Relaxed structures: Pnma Ni2Si(100) on P63/mmc V2GaC(0001)

2 cells of Ni2Si(100) on 7 of V2GaC(0001), with [011] along [5-4-10]; the film is strained by +4.2% and −4.6% in the plane and +0.3% along its normal. The learned potential PET-MAD placed the film on the substrate, for up to three pairs of terminations. DFT then relaxed up to 6 Å on each side of the interface, with the rest of the substrate held and the rest of the film rigid, and the same atoms of each slab alone.

The interface (14 C, 14 Ga, 40 Ni, 20 Si and 28 V atoms), relaxed in r2SCAN+rVV10:
116
Lattice="-1.456 7.5657 0 -5.8241 -5.0438 0 0 0 38.4" pbc="T T F"
Ga -5.823 -3.357 7.468
Ga -4.367 -0.835 7.468
Ga -1.455 -0.835 7.468
Ga -5.823 1.686 7.468
Ga -2.911 1.686 7.468
Ga -4.367 4.208 7.468
Ga -1.455 4.208 7.468
V -5.824 -1.679 9.553
V -2.912 -1.679 9.553
V -4.368 0.843 9.553
V -1.456 0.843 9.553
V -5.824 3.365 9.553
V -2.912 3.365 9.553
V -1.456 5.887 9.553
C -4.37 -2.519 10.654
C -5.826 0.003 10.654
C -2.914 0.003 10.654
C -0.002 0.003 10.654
C -4.37 2.525 10.654
C -1.458 2.525 10.654
C -2.914 5.047 10.654
V -5.825 -3.36 11.757
V -4.369 -0.838 11.757
V -1.457 -0.838 11.757
V -5.825 1.684 11.757
V -2.913 1.684 11.757
V -4.369 4.206 11.757
V -1.457 4.206 11.757
Ga -5.827 -1.674 13.839
Ga -2.903 -1.683 13.841
Ga -4.366 0.838 13.83
Ga -1.452 0.831 13.839
Ga -5.808 3.366 13.839
Ga -2.911 3.373 13.839
Ga -1.461 5.881 13.84
V -5.812 -3.368 15.911
V -4.356 -0.851 15.923
V -5.822 1.671 15.916
V -2.906 1.676 15.913
V -1.441 -0.869 15.96
V -4.345 4.218 15.961
V -1.472 4.203 15.956
C -4.352 -2.512 17.034
C -5.829 -0.03 17.023
C -2.881 0.001 17.022
C -7.26 2.508 17.023
C -4.374 2.534 17.018
C -1.458 2.506 17.013
C -2.905 5.038 17.114
V -5.812 -1.739 18.116
V -4.366 0.835 18.052
V -1.408 0.858 18.121
V -5.855 3.372 18.119
V -2.949 -1.623 18.188
V -2.914 3.275 18.157
V -1.38 5.899 18.171
Ni -2.913 4.976 19.796
Ni -4.834 -0.707 19.954
Ni -2.818 1.094 19.955
Ni -5.469 1.996 19.952
Si -5.804 -3.432 20.338
Ni -0.759 -0.427 20.446
Ni -1.403 3.257 20.36
Ni -3.677 -2.971 20.464
Si -6.621 0.321 20.926
Si -3.633 2.949 20.922
Si -2.895 -0.887 21.113
Ni -4.374 0.798 21.841
Ni -5.274 -1.74 22.142
Ni -6.125 2.83 22.114
Ni -2.981 5.077 22.144
Ni -1.732 1.303 22.151
Ni -6.485 0.405 23.195
Ni -3.659 2.827 23.196
Si -3.646 -2.998 23.256
Si -0.732 -0.464 23.261
Si -1.447 3.312 23.387
Ni -2.955 -0.862 23.518
Ni -5.819 -3.417 23.897
Si -4.365 0.793 24.002
Ni -5.769 2.413 24.607
Ni -2.805 4.876 24.553
Ni -5.3 -1.14 24.761
Ni -2.319 1.436 24.762
Ni -3.735 -2.873 25.616
Ni -0.823 -0.351 25.616
Si -6.652 0.486 25.762
Si -3.74 3.008 25.762
Si -5.922 -3.295 26.126
Si -3.01 -0.773 26.126
Ni -4.466 0.912 26.279
Ni -1.554 3.434 26.279
Ni -5.979 2.66 27.032
Ni -3.067 5.182 27.032
Ni -5.025 -1.388 27.247
Ni -2.113 1.133 27.247
Si -3.624 -3.005 28.149
Si -0.712 -0.483 28.149
Ni -6.53 0.348 28.114
Ni -3.618 2.87 28.114
Ni -5.814 -3.418 28.561
Ni -2.902 -0.896 28.561
Si -4.368 0.794 28.641
Si -1.456 3.316 28.641
Ni -5.784 2.426 29.561
Ni -2.871 4.948 29.561
Ni -5.194 -1.194 29.747
Ni -2.282 1.327 29.747
Ni -3.704 -2.914 30.454
Ni -0.792 -0.392 30.454
Si -6.612 0.441 30.581
Si -3.7 2.963 30.581
Si -5.872 -3.353 30.863
Si -2.961 -0.831 30.863
Ni -4.425 0.858 30.961
Ni -1.513 3.38 30.961

The strained slab of Pnma Ni2Si(100) alone (40 Ni and 20 Si atoms), relaxed in r2SCAN+rVV10:
60
Lattice="-1.456 7.5657 0 -5.8241 -5.0438 0 0 0 25.6" pbc="T T F"
Ni -5.756 2.39 7.171
Ni -2.844 4.912 7.171
Ni -5.051 -1.365 7.379
Ni -2.139 1.157 7.38
Si -6.49 0.296 7.761
Si -3.578 2.818 7.762
Si -5.77 -3.476 7.978
Si -2.858 -0.955 7.976
Ni -5.006 4.468 8.3
Ni -2.094 6.989 8.3
Ni -4.345 0.76 8.521
Ni -1.433 3.283 8.521
Ni -5.942 2.606 9.534
Ni -3.03 5.127 9.534
Ni -4.847 -1.612 9.78
Ni -1.934 0.911 9.78
Ni -6.425 0.222 10.172
Ni -3.513 2.744 10.172
Si -4.942 4.392 10.704
Si -2.03 6.914 10.704
Si -4.219 0.615 10.785
Si -1.307 3.137 10.785
Ni -5.699 -3.561 11.29
Ni -2.787 -1.039 11.29
Ni -5.563 2.158 11.9
Ni -2.651 4.68 11.9
Ni -5.282 -1.096 12.144
Ni -2.37 1.425 12.144
Ni -3.699 -2.927 12.997
Ni -0.787 -0.405 12.997
Si -6.616 0.432 13.143
Si -3.704 2.954 13.143
Si -5.886 -3.35 13.506
Si -2.974 -0.828 13.506
Ni -4.43 0.857 13.66
Ni -1.518 3.379 13.66
Ni -5.943 2.606 14.413
Ni -3.031 5.128 14.413
Ni -4.989 -1.443 14.628
Ni -2.077 1.079 14.628
Si -3.588 -3.059 15.53
Si -0.676 -0.537 15.53
Ni -6.494 0.294 15.494
Ni -3.582 2.816 15.494
Ni -5.779 -3.472 15.942
Ni -2.867 -0.95 15.942
Si -4.332 0.74 16.021
Si -1.421 3.261 16.021
Ni -5.748 2.371 16.941
Ni -2.836 4.893 16.941
Ni -5.158 -1.249 17.128
Ni -2.246 1.273 17.128
Ni -3.669 -2.969 17.834
Ni -0.757 -0.447 17.834
Si -6.576 0.387 17.961
Si -3.664 2.908 17.961
Si -5.837 -3.408 18.243
Si -2.925 -0.886 18.243
Ni -4.389 0.804 18.341
Ni -1.477 3.326 18.341

The interface (14 C, 14 Ga, 40 Ni, 20 Si and 28 V atoms), relaxed in r2SCAN+rVV10:
116
Lattice="-1.456 7.5657 0 -5.8241 -5.0438 0 0 0 38.4" pbc="T T F"
Ga -5.823 -3.357 7.402
Ga -4.367 -0.835 7.402
Ga -1.455 -0.835 7.402
Ga -5.823 1.686 7.402
Ga -2.911 1.686 7.402
Ga -4.367 4.208 7.402
Ga -1.455 4.208 7.402
V -5.824 -1.679 9.486
V -2.912 -1.679 9.486
V -4.368 0.843 9.486
V -1.456 0.843 9.486
V -5.824 3.365 9.486
V -2.912 3.365 9.486
V -1.456 5.887 9.486
C -4.37 -2.519 10.588
C -5.826 0.003 10.588
C -2.914 0.003 10.588
C -0.002 0.003 10.588
C -4.37 2.525 10.588
C -1.458 2.525 10.588
C -2.914 5.047 10.588
V -5.825 -3.36 11.69
V -4.369 -0.838 11.69
V -1.457 -0.838 11.69
V -5.825 1.684 11.69
V -2.913 1.684 11.69
V -4.369 4.206 11.69
V -1.457 4.206 11.69
Ga -5.845 -1.671 13.766
Ga -2.903 -1.69 13.766
Ga -1.468 0.847 13.773
Ga -4.359 0.864 13.765
Ga -5.82 3.379 13.773
Ga -2.913 3.371 13.767
Ga -1.458 5.884 13.773
V -5.834 -3.349 15.844
V -4.368 -0.832 15.819
V -5.823 1.692 15.839
V -1.463 -0.841 15.854
V -2.917 1.727 15.879
V -4.333 4.2 15.883
V -1.493 4.193 15.884
C -4.343 -2.508 16.917
C -5.835 -0.023 16.916
C -2.929 0.033 16.926
C -0.007 0.012 16.902
C -4.365 2.547 17.006
C -1.478 2.537 17.014
C -2.907 5.044 17.024
V -5.789 -1.686 18.012
V -2.939 -1.634 18.026
V -4.401 0.827 18.001
V -1.455 0.833 18.045
V -5.858 3.386 18.029
V -1.411 5.922 18.036
V -2.921 3.374 18.282
Si -3.221 1.172 20.041
Si -0.993 4.149 20.019
Si -0.061 0.024 20.118
Ni -5.044 2.526 20.116
Si -4.692 4.736 20.089
Ni -2.641 5.592 20.052
Ni -4.456 -0.82 20.243
Ni -1.19 1.959 20.252
Ni -3.057 3.411 21.239
Ni -6.213 0.853 21.287
Ni -4.955 -3.163 21.486
Ni -2.13 -0.35 21.461
Ni -3.859 1.148 22.252
Ni -0.79 3.633 22.295
Si -2.283 5.361 22.409
Si -5.175 2.853 22.493
Si -4.434 -0.986 22.608
Si -1.583 1.572 22.624
Ni -4.412 4.957 22.934
Ni -1.549 7.477 22.968
Ni -5.861 0.579 23.72
Ni -2.951 3.098 23.707
Ni -5.391 -2.803 23.947
Ni -2.546 -0.263 23.932
Ni -2.454 5.481 24.698
Ni -5.363 2.942 24.763
Si -3.907 1.28 24.875
Si -0.994 3.798 24.86
Si -3.177 -2.5 25.252
Si -0.265 0.022 25.252
Ni -4.634 -0.819 25.395
Ni -1.722 1.703 25.395
Ni -6.174 0.915 26.177
Ni -3.262 3.437 26.177
Ni -5.123 -3.2 26.401
Ni -2.211 -0.678 26.401
Ni -3.761 1.09 27.145
Ni -0.849 3.612 27.145
Si -5.217 2.769 27.391
Si -2.305 5.291 27.391
Si -4.471 -1.029 27.672
Si -1.559 1.493 27.672
Ni -4.473 4.856 27.989
Ni -1.561 7.378 27.989
Ni -5.841 0.552 28.588
Ni -2.929 3.074 28.588
Ni -5.393 -2.907 28.785
Ni -2.481 -0.385 28.785
Ni -5.285 2.85 29.701
Ni -2.373 5.371 29.701
Ni -4.531 -0.961 30.036
Ni -1.619 1.561 30.036
Si -3.822 1.163 30.301
Si -0.911 3.685 30.301
Si -3.084 -2.632 30.38
Si -0.172 -0.111 30.38
Ni -6.032 0.771 30.954
Ni -3.12 3.293 30.954
Ni -5.228 -3.099 31.109
Ni -2.316 -0.578 31.109

The strained slab of Pnma Ni2Si(100) alone (40 Ni and 20 Si atoms), relaxed in r2SCAN+rVV10:
60
Lattice="-1.456 7.5657 0 -5.8241 -5.0438 0 0 0 25.6" pbc="T T F"
Ni -5.323 2.909 7.286
Ni -2.412 5.431 7.286
Si -3.848 1.217 7.351
Si -0.936 3.739 7.351
Ni -1.689 1.668 7.649
Si -3.153 -2.538 7.658
Ni -4.602 -0.854 7.651
Si -0.241 -0.016 7.658
Ni -6.092 0.852 8.409
Ni -3.18 3.374 8.409
Ni -5.243 -3.062 8.602
Ni -2.331 -0.54 8.601
Ni -3.839 1.178 9.629
Si -5.289 2.865 9.606
Ni -0.926 3.7 9.63
Si -2.377 5.387 9.605
Si -4.537 -0.953 9.973
Si -1.625 1.569 9.971
Ni -3.073 -2.637 10.114
Ni -0.162 -0.115 10.113
Ni -5.924 0.643 10.945
Ni -3.012 3.165 10.945
Ni -5.468 -2.815 11.156
Ni -2.555 -0.293 11.156
Ni -5.392 2.969 11.924
Ni -2.48 5.491 11.924
Si -3.939 1.294 12.112
Si -1.027 3.816 12.112
Si -3.204 -2.492 12.476
Si -0.292 0.03 12.476
Ni -4.661 -0.811 12.619
Ni -1.749 1.711 12.619
Ni -6.201 0.923 13.401
Ni -3.289 3.445 13.401
Ni -5.15 -3.192 13.625
Ni -2.238 -0.67 13.625
Ni -3.788 1.098 14.369
Ni -0.876 3.62 14.369
Si -5.244 2.777 14.615
Si -2.332 5.299 14.615
Si -4.498 -1.021 14.896
Si -1.586 1.501 14.896
Ni -4.5 4.864 15.213
Ni -1.588 7.386 15.213
Ni -5.868 0.56 15.812
Ni -2.956 3.082 15.812
Ni -5.42 -2.899 16.009
Ni -2.508 -0.377 16.009
Ni -5.312 2.857 16.925
Ni -2.4 5.379 16.925
Ni -4.558 -0.953 17.26
Ni -1.646 1.568 17.26
Si -3.849 1.171 17.525
Si -0.938 3.693 17.525
Si -3.111 -2.625 17.604
Si -0.199 -0.103 17.604
Ni -6.059 0.779 18.178
Ni -3.147 3.301 18.178
Ni -5.255 -3.091 18.333
Ni -2.343 -0.57 18.333

The interface (14 C, 14 Ga, 40 Ni, 20 Si and 28 V atoms), relaxed in r2SCAN+rVV10:
116
Lattice="-1.456 7.5657 0 -5.8241 -5.0438 0 0 0 38.4" pbc="T T F"
Ga -5.823 -3.357 7.274
Ga -4.367 -0.835 7.274
Ga -1.455 -0.835 7.274
Ga -5.823 1.686 7.274
Ga -2.911 1.686 7.274
Ga -4.367 4.208 7.274
Ga -1.455 4.208 7.274
V -5.824 -1.679 9.359
V -2.912 -1.679 9.359
V -4.368 0.843 9.359
V -1.456 0.843 9.359
V -5.824 3.365 9.359
V -2.912 3.365 9.359
V -1.456 5.887 9.359
C -4.37 -2.519 10.46
C -5.826 0.003 10.46
C -2.914 0.003 10.46
C -0.002 0.003 10.46
C -4.37 2.525 10.46
C -1.458 2.525 10.46
C -2.914 5.047 10.46
V -5.825 -3.36 11.563
V -4.369 -0.838 11.563
V -1.457 -0.838 11.563
V -5.825 1.684 11.563
V -2.913 1.684 11.563
V -4.369 4.206 11.563
V -1.457 4.206 11.563
Ga -5.84 -1.685 13.642
Ga -2.916 -1.666 13.641
Ga -1.457 0.838 13.641
Ga -4.384 0.865 13.645
Ga -5.838 3.366 13.647
Ga -2.899 3.374 13.643
Ga -1.451 5.882 13.648
V -5.859 -3.359 15.747
V -4.398 -0.824 15.715
V -1.442 -0.845 15.737
V -2.915 1.702 15.723
V -4.363 4.2 15.712
V -5.852 1.693 15.762
V -1.444 4.218 15.76
C -4.391 -2.51 16.775
C -2.926 -0.018 16.779
C -4.386 2.556 16.846
C -2.884 5.031 16.837
C -5.832 0.042 16.888
C -0.033 -0.01 16.882
C -1.461 2.537 16.877
V -2.92 -1.734 17.85
V -1.535 0.803 17.943
V -4.321 0.878 17.882
V -5.869 3.407 17.894
V -2.909 3.368 17.947
V -5.78 -1.644 17.959
V -1.479 5.876 18.07
Ni -3.493 -0.572 19.727
Ni -0.497 1.891 19.708
Si -1.617 3.802 20.015
Si -4.083 -2.856 20.113
Ni -6.384 2.537 20.076
Ni -3.354 5.117 20.082
Si -5.115 0.84 20.244
Ni -2.856 1.727 20.189
Si -1.341 -0.254 20.392
Ni -5.439 -1.285 21.019
Ni -4.369 3.138 21.487
Ni -1.351 5.667 21.5
Ni -5.975 -3.745 21.957
Ni -3.074 -1.266 21.96
Ni -1.764 3.171 22.276
Ni -4.677 0.608 22.481
Si -2.454 1.027 22.646
Si -6.091 2.272 22.826
Si -3.188 4.761 22.809
Si -5.407 -1.515 23.209
Ni -3.946 -3.177 23.439
Ni -1.069 -0.612 23.365
Ni -3.768 2.548 23.911
Ni -6.809 0.101 23.993
Ni -3.482 -0.656 24.299
Ni -0.711 1.783 24.283
Ni -6.348 2.545 25.102
Ni -3.436 5.067 25.102
Si -4.897 0.86 25.248
Si -1.985 3.382 25.248
Si -4.167 -2.921 25.612
Si -1.255 -0.399 25.612
Ni -5.623 -1.239 25.755
Ni -2.711 1.282 25.755
Ni -4.231 3.035 26.496
Ni -1.319 5.557 26.496
Ni -3.247 -1.042 26.763
Ni -0.335 1.479 26.763
Ni -4.768 0.702 27.544
Ni -1.856 3.224 27.544
Si -6.219 2.385 27.617
Si -3.307 4.907 27.617
Ni -4.045 -3.067 28.147
Si -5.504 -1.391 28.088
Ni -1.133 -0.545 28.147
Si -2.592 1.131 28.088
Ni -3.986 2.74 28.897
Ni -1.074 5.262 28.897
Ni -3.522 -0.737 29.279
Ni -0.61 1.785 29.279
Ni -6.352 2.531 29.892
Ni -3.44 5.053 29.892
Ni -5.632 -1.244 30.445
Ni -2.72 1.278 30.445
Si -4.187 -2.913 30.456
Si -1.275 -0.391 30.456
Si -4.935 0.893 30.543
Si -2.023 3.415 30.543
Ni -4.255 3.052 31.204
Ni -1.343 5.574 31.204

The strained slab of Pnma Ni2Si(100) alone (40 Ni and 20 Si atoms), relaxed in r2SCAN+rVV10:
60
Lattice="-1.456 7.5657 0 -5.8241 -5.0438 0 0 0 25.6" pbc="T T F"
Ni -3.545 -0.694 6.955
Ni -0.634 1.827 6.955
Si -4.228 -2.849 7.561
Si -1.315 -0.327 7.563
Si -4.927 0.903 7.68
Ni -6.377 2.575 7.744
Si -2.016 3.424 7.68
Ni -3.466 5.096 7.744
Ni -5.653 -1.204 8.247
Ni -2.74 1.318 8.249
Ni -4.28 3.097 8.891
Ni -1.368 5.619 8.891
Ni -3.257 -1.033 9.291
Ni -0.343 1.491 9.291
Ni -4.795 0.746 9.984
Ni -1.883 3.267 9.984
Si -6.243 2.421 10.122
Si -3.331 4.943 10.122
Si -5.484 -1.4 10.487
Si -2.572 1.122 10.489
Ni -4.039 -3.067 10.719
Ni -1.127 -0.545 10.718
Ni -3.953 2.714 11.415
Ni -1.041 5.235 11.414
Ni -3.556 -0.684 11.696
Ni -0.644 1.838 11.696
Ni -6.373 2.573 12.479
Ni -3.461 5.094 12.479
Si -4.921 0.887 12.625
Si -2.009 3.409 12.625
Si -4.192 -2.894 12.988
Si -1.28 -0.372 12.988
Ni -5.648 -1.212 13.132
Ni -2.736 1.31 13.132
Ni -4.255 3.062 13.872
Ni -1.343 5.584 13.872
Ni -3.271 -1.015 14.139
Ni -0.359 1.507 14.139
Ni -4.793 0.729 14.921
Ni -1.881 3.251 14.921
Si -6.243 2.412 14.993
Si -3.332 4.934 14.993
Ni -4.07 -3.04 15.524
Si -5.528 -1.364 15.465
Ni -1.158 -0.518 15.524
Si -2.616 1.158 15.465
Ni -4.011 2.767 16.273
Ni -1.099 5.289 16.273
Ni -3.546 -0.71 16.656
Ni -0.634 1.812 16.656
Ni -6.377 2.559 17.268
Ni -3.465 5.08 17.268
Si -4.212 -2.886 17.833
Ni -5.657 -1.217 17.822
Si -1.3 -0.364 17.833
Ni -2.745 1.305 17.822
Si -4.96 0.92 17.919
Si -2.048 3.442 17.919
Ni -4.28 3.079 18.581
Ni -1.368 5.601 18.581
